Crystal record: CoB2PbO6 (R-3)

This crystal was modelled from CoB2SnO6 (R-3; itself a constructed crystal) by replacing Sn by Pb.

How was it computed?
r2SCAN: meta-GGA DFT (VASP), gave the structure
HSE06: hybrid DFT (VASP), at the r2SCAN geometry
PBEsol: plane-wave DFT (VASP), relaxed for itself

Computing times, on virtual CPUs of a shared Intel Xeon server
Method | k-points | One run
r2SCAN (VASP) | 8×8×8 | not given
r2SCAN (GPAW) | 8×8×8 | 14 min on 8 CPUs
PBEsol (VASP) | 8×8×8 | not given
HSE06 (VASP) | 5×5×5 | not given
RPA@r2SCAN (VASP) | n/a | not given
PBEsol+DMFT (w2dynamics) | 8×8×8 | not given
One run is the wall time to compute the 10-atom cell from scratch, at fixed geometry with those k-points, plus any analysis of its bands, orbitals and charges, which differs between methods. The RPA's time for a cell covers about twenty starts of its program, on the primitive cell and several k-meshes, which count as one run. DMFT's k-points and times are for primitive cells, which can have fewer atoms, and one run covers its bands and all the iterations of its loop.

Spin-orbit coupling is left out of the properties listed below, though the crystal holds Pb. Bulk CoB2PbO6 was computed with parallel spins. At its relaxed geometry under PBEsol, one antiparallel start ends within 15 meV per magnetic atom, so the true order is left open. A review of the runs doubts the band gap, formation energy, volume per atom and spin moment per atom from PBEsol (VASP), as the run may have ended in a false, metastable or unconverged electronic or spin state.

What does the calculation predict?
Property | Method and value
Band gap (eV) | r2SCAN gives 0.38, HSE06 gives 1.91, PBEsol gives 0.00
Formation energy (eV/atom) | r2SCAN gives −1.876, PBEsol gives −1.672
Spin moment per atom (μB) | r2SCAN gives 0.30, HSE06 gives 0.30, PBEsol gives 0.31
Volume per atom (Å³) | r2SCAN gives 10.17, PBEsol gives 10.21

In r2SCAN the valence edge is mainly Co d; the conduction edge is mainly O p and Pb s. In GPAW, r2SCAN gives a band gap of 0.29 eV. Dynamical mean-field theory (PBEsol+DMFT in w2dynamics; U = 8.1 eV and J = 0.88 eV on Co d; a static U of 8 eV on O p) describes the paramagnet at 600 K. Such results depend on U and J, and a gap is typically 0.6 eV off. The paramagnet is an insulator, whose states are 90% Co d just below the gap and 1% just above. It has a gap of about 1.5 eV and unscreened d moments of up to 2.8 μB.

What is known of its stability?
At 0 K, the machine-learned potential PET-OMat-S finds no imaginary vibration in a supercell of 80 atoms. The RPA's numerical error is about 5 meV per atom in a crystal with a clear gap and 15 in one without (40 in a magnetic metal), or at times three times that, so it doesn't resolve smaller differences. Its formation energies count from magnetic elements whose own energies can be 0.1 to 0.2 eV per atom off. In RPA@r2SCAN (VASP), at the r2SCAN geometry, this crystal's formation energy from the elements is −1.831 eV/atom.

Where are the atoms?
The crystal is trigonal (R-3). Its primitive cell in POSCAR format:
CoB2PbO6
1.0
2.405 1.3885 5.0771
-2.405 1.3885 5.0771
0 -2.777 5.0771
B O Co Pb
2 6 1 1
Direct
0.7475 0.7475 0.7475
0.2525 0.2525 0.2525
0.0255 0.453 0.7653
0.9745 0.547 0.2347
0.453 0.7653 0.0255
0.547 0.2347 0.9745
0.7653 0.0255 0.453
0.2347 0.9745 0.547
0 0 0
0.5 0.5 0.5